Relaxed point defects in GaAs (P63mc)

Each is one defect in a periodic cell, named by the atoms that it adds and removes. Nearby atoms may have rearranged, and its site needn't be the most stable one. Unless it was free, the lattice is the bulk crystal's, which may come from another functional.

One As vacancy (As23Ga24, charge -4, atomic moments summing to 0.5 μB), loosely relaxed in r2SCAN:
47
Lattice="7.9879 0 -6.5867 -3.994 6.9177 -6.5867 3.994 6.9177 6.5867" pbc="T T T"
Ga 5.72 8.117 -9.893
As 1.954 8.052 -7.569
As 3.927 4.603 -7.427
As 5.912 8.03 -7.379
Ga 5.94 5.727 -6.551
Ga 1.959 5.845 -6.558
Ga 7.899 9.192 -6.576
Ga 3.947 2.304 -6.516
Ga 0.017 9.113 -6.543
Ga 3.858 9.151 -6.538
Ga 5.924 12.659 -6.48
Ga 7.864 2.212 -6.445
As 4.25 2.224 -4.083
As -1.998 5.757 -4.117
As 1.994 5.774 -4.081
As 5.977 5.768 -4.079
As -0.096 9.187 -4.071
As 7.972 9.242 -4.116
As 3.976 9.255 -4.071
Ga 7.521 2.034 -4.03
As 6.042 12.984 -4.044
Ga 2.131 1.214 -3.325
Ga 7.891 4.348 -3.293
Ga 3.988 4.53 -3.331
Ga -0.023 4.597 -3.306
Ga 9.96 8.019 -3.326
Ga 1.959 8.101 -3.274
Ga 5.968 8.066 -3.289
Ga 4.117 11.611 -3.329
Ga 7.921 11.589 -3.339
As 9.893 8.017 -0.896
As 1.941 1.16 -0.845
As -0.073 4.533 -0.839
As 3.949 4.538 -0.824
As 7.951 4.572 -0.785
As 1.936 8.029 -0.799
As 5.95 8.039 -0.812
As -0.061 11.516 -0.828
As 3.975 11.527 -0.828
Ga 1.929 5.677 0.007
Ga 5.944 5.708 0.03
Ga 3.948 9.205 0.01
Ga 1.955 12.678 -0.007
As 1.908 5.693 2.473
As 5.997 5.775 2.498
As 4.006 9.191 2.473
Ga 3.966 4.6 3.278
